Relaxed structures: amorphous Ta47Y30Hf23 oxide

A learned potential made each cell by melting and quenching, and DFT then relaxed it at 0 K.

A cell of the glass, with its volume free (Hf7O69Ta16Y10), relaxed in r2SCAN+rVV10:
102
Lattice="10.9489 0 0 0 10.9489 0 0 0 10.9489" pbc="T T T"
O 0.036 1.236 0.049
Ta 5.052 4.124 0.035
O 1.296 9.643 0.007
O 8.182 10.555 0.05
O 5.176 0.335 0.454
O 4.284 5.717 0.555
O 1.741 6.853 0.711
Ta 10.386 10.438 0.751
Ta 6.99 0.935 0.856
Ta 1.818 2.121 0.9
O 3.192 3.474 0.939
O 3.628 9.172 1.007
O 6.01 2.882 1.128
O 7.306 7.992 1.237
O 9.842 8.564 1.235
Hf 7.853 4.119 1.252
O 8.406 2.186 1.411
O 9.391 5.396 1.499
O 2.749 0.652 1.689
O 0.833 4.891 1.941
Hf 2.805 5.414 1.895
Hf 2.013 8.426 1.926
O 9.391 0.024 2.229
O 6.517 5.485 2.207
O 0.715 10.01 2.341
O 6.704 0.232 2.505
O 0.842 2.01 2.634
Y 4.639 10.531 2.625
Ta 6.843 7.147 2.894
O 5.336 8.361 2.911
Ta 10.423 5.798 3.068
O 3.085 7.005 3.07
O 0.403 7.429 3.209
Y 9.589 1.902 3.372
O 8.096 3.72 3.502
O 3.536 4.295 3.453
Y 9.817 9.144 3.522
O 8.661 6.824 3.624
Hf 1.683 0.345 3.78
O 2.854 9.486 3.76
O 3.556 1.448 4.067
O 10.678 4.539 4.346
O 7.692 9.132 4.265
O 10.655 0.232 4.44
Hf 4.242 7.883 4.561
O 7.508 1.38 4.708
Ta 3.854 3.141 4.821
O 6.128 6.925 4.767
O 5.181 10.217 4.969
Ta 7.707 3.423 5.33
Ta 7.073 10.599 5.345
O 5.68 3.326 5.355
O 9.795 8.14 5.496
O 9.492 2.643 5.731
O 3.592 6.178 5.669
O 1.825 0.278 5.812
O 8.133 5.174 5.903
Hf 7.824 7.257 5.911
O 2.447 3.366 6.017
O 0.875 6.213 6.298
Y 0.311 4.085 6.398
O 8.662 10.654 6.45
Y 10.631 0.649 6.611
O 4.29 8.402 6.612
O 6.869 8.937 6.798
Y 3.633 10.578 6.772
Ta 10.782 7.62 6.966
O 6.364 0.556 7.13
Ta 2.841 6.568 7.307
O 1.816 8.241 7.35
O 4.119 1.699 7.444
O 7.217 3.289 7.495
O 6.608 6.567 7.6
O 9.173 6.907 7.58
O 10.744 9.558 7.597
O 0.645 2.291 7.871
Ta 5.91 2.109 8.12
Ta 5.574 8.127 8.127
O 2.23 5.024 8.166
O 10.145 4.329 8.327
Y 2.628 2.917 8.501
Y 8.075 5.173 8.607
Y 7.933 10.579 8.552
O 9.425 1.218 8.686
O 4.164 6.918 8.678
O 2.353 10.312 8.703
O 4.832 9.76 8.965
O 0.499 7.275 9.133
Ta 0.91 9.125 9.118
O 4.747 3.439 9.239
Ta 10.332 2.68 9.426
O 7.16 8.567 9.395
O 6.731 1.41 9.634
O 9.966 9.51 9.878
O 2.72 1.429 10.24
O 9.017 6.601 10.201
O 0.986 3.479 10.374
O 9.079 3.717 10.44
O 6.747 4.842 10.51
Hf 3.56 10.507 10.472
Y 0.093 5.618 10.7
Ta 8.473 8.261 10.765

A cell of the glass, with its volume free (Hf8O67Ta15Y9), relaxed in r2SCAN+rVV10:
99
Lattice="10.8202 0 0 0 10.8202 0 0 0 10.8202" pbc="T T T"
O 9.803 2.642 0.04
O 0.736 0.607 0.172
O 6.524 2.793 0.308
O 6.237 8.533 0.301
O 3.561 7.391 0.52
Ta 8.062 8.749 0.514
Y 4.256 9.635 0.588
Hf 6.969 0.985 0.695
Ta 9.922 5.932 0.669
O 0.636 7.297 0.712
O 3.193 1.532 0.802
O 2.694 5.011 0.999
O 9.93 9.557 1.062
O 5.552 5.418 1.199
Y 4.639 3.172 1.427
O 8.742 7.231 1.432
O 8.52 4.639 1.458
O 2.072 9.774 1.561
Ta 1.72 1.021 1.861
Hf 9.804 2.94 2.069
O 0.055 4.968 2.054
O 5.565 1.028 2.165
O 8.125 1.835 2.204
Ta 4.631 6.737 2.217
O 7.581 9.946 2.153
O 1.215 2.887 2.264
O 10.635 0.941 2.641
Ta 1.877 4.797 2.747
O 4.577 8.694 2.71
O 6.528 7.247 2.776
O 2.716 6.627 3.031
Hf 9.578 10.089 3.036
O 6.106 3.478 3.252
O 3.416 3.752 3.266
Y 7.433 5.26 3.383
O 0.023 8.56 3.529
O 2.537 0.477 3.562
Y 2.254 8.81 3.643
Hf 6.688 1.55 3.785
O 4.919 5.7 3.837
Ta 6.53 8.897 3.797
O 9.245 3.81 3.938
O 8.439 0.564 4.275
O 8.363 8.744 4.281
O 9.263 6.286 4.509
O 5.83 10.551 4.543
O 1.157 5.047 4.558
Ta 4.638 4.022 4.838
O 5.066 2.097 4.962
Hf 3.594 0.737 5.29
O 5.884 8.004 5.338
Ta 10.102 7.968 5.325
O 3.535 9.493 5.273
O 10.343 10.273 5.342
Ta 10.176 4.744 5.385
O 2.815 2.744 5.502
O 6.412 4.487 5.582
O 10.632 2.443 5.664
O 1.254 8.225 5.803
Ta 9.403 0.994 5.857
O 7.636 2.059 5.975
O 3.843 4.94 6.374
O 10.62 6.421 6.451
O 1.861 0.634 6.619
Y 2.036 6.271 6.697
Ta 4.925 9.036 6.663
O 8.877 4.413 6.766
O 9.114 8.52 6.813
Ta 1.519 2.52 6.874
O 0.786 4.35 7.026
Ta 7.101 3.473 7.148
O 4.317 0.024 7.196
O 3.643 7.962 7.425
O 5.343 2.72 7.615
O 8.986 0.508 7.659
Y 1.837 9.502 7.689
O 6.44 9.252 7.811
O 2.817 2.893 8.219
Ta 4.334 4.314 8.332
O 6.096 5.068 8.288
Hf 8.323 9.486 8.287
O 0.195 2.125 8.369
Y 10.058 4.143 8.742
O 7.997 3.159 8.79
O 2.936 5.648 8.791
O 10.773 9.971 9.014
Y 3.979 1.177 9.153
O 1.542 7.827 9.261
Hf 10.061 1 9.697
O 8.698 8.145 9.683
O 2.778 10.136 9.677
O 8.914 5.592 9.917
O 4.473 3.708 10.058
O 0.567 5.189 10.201
O 8.247 10.711 10.212
O 5.458 0.293 10.345
Y 6.976 4.694 10.391
Ta 2.126 6.364 10.407
Hf 0.866 9.285 10.746

A cell of the glass, with its volume free (Hf7O68Ta15Y11), relaxed in r2SCAN+rVV10:
101
Lattice="10.9462 0 0 0 10.9462 0 0 0 10.9462" pbc="T T T"
O 3.991 2.412 0.034
Hf 5.707 3.873 0.145
O 10.49 4.545 0.076
Y 1.783 10.531 0.132
O 7.7 3.318 0.204
Hf 8.449 5.249 0.187
O 8.697 7.372 0.518
O 8.259 10 0.589
O 4.033 4.983 0.746
Ta 4.369 8.564 0.739
Y 8.431 1.29 0.759
O 0.155 8.941 1.052
O 2.607 8.834 1.193
O 1.588 6.165 1.329
O 1.741 3.384 1.357
O 2.356 0.836 1.687
O 10.121 2.233 1.753
Ta 3.343 2.382 1.91
Ta 10.939 3.854 1.859
O 6.726 5.148 1.93
O 5.178 7.336 1.904
Y 7.187 8.419 1.906
O 5.343 2.932 2.01
O 9.272 5.111 2.149
O 5.056 9.769 2.367
O 7.685 0.978 2.833
Y 1.339 7.999 2.757
Y 4.409 5.478 2.967
O 8.621 9.462 3.215
O 3.181 3.664 3.393
Ta 7.822 5.181 3.465
O 4.046 1.334 3.637
O 7.841 7.122 3.593
O 0.121 4.089 3.801
O 3.057 7.177 3.848
O 2.432 9.96 3.815
O 10.867 6.784 3.925
Y 6.197 2.317 3.973
O 8.24 3.427 4.004
Ta 4.347 10.363 4.01
O 0.093 9.271 4.075
O 1.084 1.52 4.334
Ta 8.051 10.902 4.442
O 6.044 4.888 4.522
Hf 9.426 8.082 4.548
O 6.057 0.018 4.645
O 9.92 0.348 4.874
Ta 0.996 10.726 4.937
Y 9.893 2.54 5.218
O 3.654 5.326 5.206
Y 2.653 2.711 5.28
O 4.517 8.847 5.254
Hf 0.234 5.445 5.404
O 9.013 5.7 5.374
O 7.984 9.292 5.627
O 7.82 1.452 5.706
Ta 3.392 7.362 5.717
O 3.06 0.362 5.933
O 5.444 2.771 6.012
O 0.744 3.656 6.276
O 1.665 6.579 6.32
Ta 4.993 4.624 6.356
O 10.205 8.344 6.477
O 2.229 8.834 6.601
O 0.774 0.123 6.854
O 8.874 3.497 7.095
O 4.614 6.572 7.086
O 3.503 3.69 7.251
O 6.647 4.808 7.342
Ta 8.519 5.405 7.322
O 10.491 5.927 7.359
Hf 8.516 9.071 7.524
Y 7.031 2.316 7.64
O 7.737 7.159 7.669
Ta 2.875 10.477 7.689
Hf 0.733 7.795 7.82
O 9.153 0.043 7.942
O 4.528 0.816 8.257
O 4.185 9.284 8.325
O 6.724 9.458 8.326
Ta 10.856 0.483 8.594
O 10.645 2.253 8.83
Y 0.192 4.383 8.846
O 1.356 9.599 8.838
Y 5.813 7.241 8.889
O 2.127 0.977 8.973
Hf 3.551 2.617 9.03
O 9.903 8.471 9.047
O 5.452 3.291 9.122
O 8.961 5.184 9.165
O 1.307 6.553 9.341
Ta 5.562 10.52 9.429
O 2.295 4.149 9.684
O 6.839 0.9 9.761
O 6.53 5.656 10.307
O 3.829 7.205 10.32
O 10.483 10.913 10.429
O 6.028 8.807 10.631
Ta 2.52 5.794 10.745
O 4.124 10.403 10.755
Ta 9.657 8.945 10.896

A cell of the glass, with its volume free (Hf8O67Ta15Y9), relaxed in r2SCAN+rVV10:
99
Lattice="11.0643 0 0 0 11.0643 0 0 0 11.0643" pbc="T T T"
O 2.923 10.059 0.371
O 0.624 2.673 0.514
O 0.382 8.818 0.522
Ta 10.656 10.672 0.863
O 2.044 7.027 0.955
O 5.148 8.418 1.064
O 5.46 5.375 1.233
O 3.837 1.303 1.308
Ta 0.019 6.738 1.333
Hf 4.801 10.401 1.383
O 6.949 10.561 1.401
Hf 8.166 8.784 1.481
Ta 7.758 1.228 1.604
O 9.857 1.21 1.606
Ta 2.105 8.837 1.602
O 6.147 2.179 1.788
Ta 10.596 3.075 2.017
O 10.987 4.956 2.027
O 8.681 3.251 2.217
O 9.409 7.192 2.162
O 1.065 10.554 2.282
O 9.65 9.845 2.494
Y 6.758 4.179 2.553
O 3.536 9.169 2.819
O 0.757 8.032 2.923
Y 5.156 7.25 3.008
O 7.097 8.214 3.008
Ta 4.381 1.989 3.085
O 2.945 3.322 3.221
O 5.073 0.163 3.291
O 8.001 0.832 3.533
O 0.373 2.509 3.571
Hf 0.004 9.703 3.978
O 5.596 3.053 4.114
O 6.736 5.613 4.079
O 3.603 6.155 4.123
Y 8.409 7.004 4.253
O 3.057 1.206 4.358
Ta 1.913 2.793 4.791
O 5.118 8.503 4.844
Y 3.824 10.236 4.863
O 9.741 8.658 4.979
O 10.453 0.329 5.263
Ta 8.583 0.786 5.273
O 1.651 9.433 5.307
O 9.432 5.619 5.642
O 0.61 4.006 5.737
O 3.22 3.939 5.765
O 8.129 2.428 5.922
Ta 3.4 5.859 5.884
O 1.527 6.538 5.869
Y 6.58 4.064 6.141
O 7.472 7.656 6.198
O 7.756 10.476 6.204
O 1.997 1.842 6.525
Ta 11 5.557 6.537
O 5.214 6.003 6.524
Hf 5.61 8.06 6.657
O 3.458 7.75 6.906
Hf 8.97 8.904 6.877
O 4.781 10.431 6.852
Ta 1.64 8.424 6.966
O 10.892 7.749 7.097
O 5.119 3.12 7.361
Y 0.356 0.751 7.77
Hf 3.265 3.007 7.812
O 2.586 5.093 7.877
O 1.556 9.93 8.031
O 9.948 10.25 7.978
O 7.796 4.141 8.099
O 10.622 5.045 8.308
O 6.86 1.161 8.504
O 6.023 8.997 8.452
O 9.843 2.163 8.627
O 8.858 7.829 8.567
Ta 5.391 11.051 8.553
O 3.9 1.144 8.922
O 1.584 7.451 8.923
O 1.518 2.413 9.006
Ta 8.042 2.614 9.212
O 6.289 6.136 9.399
Y 8.529 5.94 9.474
Y 10.67 8.718 9.456
Ta 2.452 5.953 9.594
Hf 11.055 3.562 9.738
O 3.705 4.07 9.862
O 4.098 6.721 10.196
Hf 5.75 8.06 10.25
O 0.488 0.159 10.347
O 6.553 3.56 10.336
O 9.203 3.903 10.422
O 5.308 10.316 10.354
Ta 5.312 4.89 10.469
O 1.183 5.022 10.542
Y 2.431 1.196 10.701
O 10.261 6.736 10.736
O 8.059 1.521 10.856
O 7.516 7.644 11.021
O 9.235 9.864 10.998

A cell of the glass, with its volume free (Hf7O69Ta16Y10), relaxed in r2SCAN+rVV10:
102
Lattice="10.946 0 0 0 10.946 0 0 0 10.946" pbc="T T T"
O 1.478 3.602 0.586
Ta 3.125 10.561 0.709
O 4.131 3.878 0.976
Hf 7.352 6.106 0.962
O 8.441 1.165 1.12
O 6.906 4.197 1.132
O 10.495 9.311 1.075
O 3.253 1.396 1.217
O 6.778 8.198 1.161
O 4.885 9.826 1.232
Y 0.085 5.477 1.307
Y 10.531 1.948 1.499
O 8.977 6.876 1.8
Hf 8.657 8.881 1.762
O 6.052 2.089 2.037
Ta 2.634 3.148 2.147
O 10.004 3.839 2.307
O 5.784 6.158 2.321
O 0.939 7.275 2.312
O 2.412 9.963 2.311
Hf 5.554 4.16 2.71
O 7.368 10.16 2.774
Ta 7.398 1.092 2.856
O 2.016 4.892 2.863
Hf 0.657 9.214 2.867
O 10.826 0.18 2.993
O 1.26 2.192 3.012
Y 5.357 8.319 3.088
O 4.024 2.833 3.439
O 3.423 7.33 3.393
O 9.655 8.757 3.561
O 8.918 1.768 3.855
Ta 1.886 6.562 3.898
O 7.18 4.448 3.988
O 7.505 7.391 4.205
Y 9.356 4.007 4.344
O 10.666 6.019 4.317
O 6.44 1.189 4.521
Ta 0.382 1.162 4.598
O 4.883 4.982 4.568
O 1.197 8.341 4.722
Ta 9.376 7.333 4.839
O 4.831 9.777 4.846
Y 4.279 1.082 4.977
O 1.998 0.361 5.086
Ta 6.634 5.909 5.252
O 5.228 7.34 5.277
O 0.166 2.942 5.35
O 2.257 5.569 5.624
O 10.256 0.16 5.747
O 8.539 5.703 5.721
Y 8.065 0.773 5.996
O 3.379 2.963 6.044
Ta 3.889 4.704 6.223
O 7.087 9.749 6.173
O 8.201 2.958 6.427
O 9.64 8.336 6.361
Ta 5.355 8.843 6.478
Y 1.462 9.616 6.637
O 5.746 5.065 6.877
O 5.321 1.014 7.05
Y 1.096 3.873 7.144
O 6.959 7.352 7.074
O 3.788 9.761 7.215
Hf 8.174 8.924 7.749
O 2.305 0.804 7.777
O 10.395 2.268 7.938
O 4.415 7.27 7.855
O 3.06 4.713 7.983
Ta 8.812 3.441 8.073
O 10.3 4.873 8.133
O 1.754 8.098 8.302
O 0.196 10.388 8.307
O 8.428 10.944 8.253
Ta 4.097 0.592 8.357
O 7.865 5.049 8.399
O 6.298 9.239 8.634
Hf 6.035 6.184 8.682
O 9.514 8.019 8.924
Ta 0.724 1.144 9.015
O 1.6 2.904 9.078
O 4.155 2.174 9.446
O 7.861 2.459 9.417
Ta 9.442 6.132 9.426
Ta 3.186 7.545 9.438
O 5.211 4.673 9.662
O 4.247 10.306 9.855
Hf 3.121 4.012 9.969
O 7.528 6.831 9.99
Y 0.366 8.886 9.998
Ta 8.304 0.587 10.1
O 2.687 5.972 10.233
O 10.174 1.192 10.311
O 0.081 6.653 10.346
O 5.027 7.67 10.264
O 6.392 0.517 10.392
O 1.577 0.226 10.505
Ta 6.02 9.338 10.591
O 8.108 9.676 10.69
Y 5.937 2.76 10.775
O 2.481 8.706 10.807
O 9.137 5.019 10.889

A cell of the glass, with its volume free (Hf8O67Ta15Y9), relaxed in r2SCAN+rVV10:
99
Lattice="10.949 0 0 0 10.949 0 0 0 10.949" pbc="T T T"
O 6.86 4.106 0.328
O 0.435 8 0.275
Hf 9.482 8.436 0.404
O 9.834 10.582 0.564
O 6.954 10.638 0.88
O 8.289 6.831 1.046
O 5.205 1.836 1.078
O 2.253 0.081 1.209
O 5.455 6.001 1.257
Ta 2.209 8.838 1.303
O 0.06 5.151 1.43
Ta 0.323 0.466 1.477
O 10.859 2.298 1.925
Ta 6.418 3.026 2.045
O 2.285 7.119 2.051
Ta 7.028 6.473 2.35
O 9.024 8.967 2.3
O 0.621 9.551 2.265
Y 4.006 0.596 2.529
O 6.389 8.337 2.542
O 3.698 9.325 2.479
O 7.705 1.813 2.563
O 2.651 4.567 2.64
Hf 7.316 10.144 2.655
O 7.347 4.576 2.837
Ta 1.161 5.7 2.772
O 5.053 3.092 3.399
O 10.64 0.391 3.583
Y 9.61 2.751 3.661
O 5.035 6.466 3.708
O 5.674 10.64 3.754
O 0.381 7.331 3.883
Hf 10.242 9.179 3.897
O 8.087 6.851 3.992
Hf 4.808 8.437 3.973
O 0.122 4.601 4.105
Hf 4.049 4.761 4.136
O 2.703 0.87 4.25
O 8.324 9.772 4.593
O 2.329 5.93 4.867
O 1.109 9.507 4.954
Ta 1.009 0.519 5.169
O 2.789 3.463 5.164
O 8.588 1.776 5.271
O 0.384 2.371 5.341
O 3.332 8.353 5.406
O 6.201 8.416 5.382
Ta 1.494 7.625 5.561
Ta 7.95 7.778 5.612
Ta 1.125 4.322 5.781
O 9.879 8.263 5.839
O 5.363 4.717 5.853
Y 7.041 0.08 6.005
Y 3.917 1.739 5.985
O 6.116 2.11 6.157
O 10.52 0.102 6.372
O 4.822 10.741 6.41
O 0.501 6.178 6.505
O 2.146 0.53 6.822
O 10.416 4.026 6.822
O 8.079 6.328 6.837
Hf 9.626 2 6.945
Ta 6.11 3.685 7.165
O 7.625 9.032 7.293
Hf 3.5 9.623 7.331
O 2.248 4.486 7.389
O 1.773 8.352 7.383
O 8.083 3.457 7.628
Hf 9.748 5.735 7.729
Y 9.865 9.452 7.815
O 8.548 0.547 7.912
O 4.445 3.026 7.92
O 4.872 8.405 8.01
O 0.278 2.017 8.228
O 10.327 7.357 8.702
O 6.407 4.872 8.841
Ta 6.499 8.801 8.872
O 3.281 10.936 8.944
Ta 1.443 0.786 9.009
Ta 2.924 4.236 9.111
O 0.543 10.121 9.098
O 6.71 2.136 9.335
O 3.746 6.076 9.403
Y 1.516 7.319 9.431
O 6.031 10.506 9.359
O 9.448 4.777 9.508
O 2.55 2.431 9.648
Ta 7.875 3.624 9.695
O 8.429 9.122 9.751
Y 4.694 1.535 9.863
O 1.378 5.001 9.88
O 6.301 7.291 9.997
Y 8.076 0.428 10.161
O 4.422 3.902 10.4
Ta 5.362 5.618 10.364
O 9.008 2.441 10.622
O 2.883 8.617 10.559
O 0.635 1.32 10.701
Y 0.027 3.517 10.881
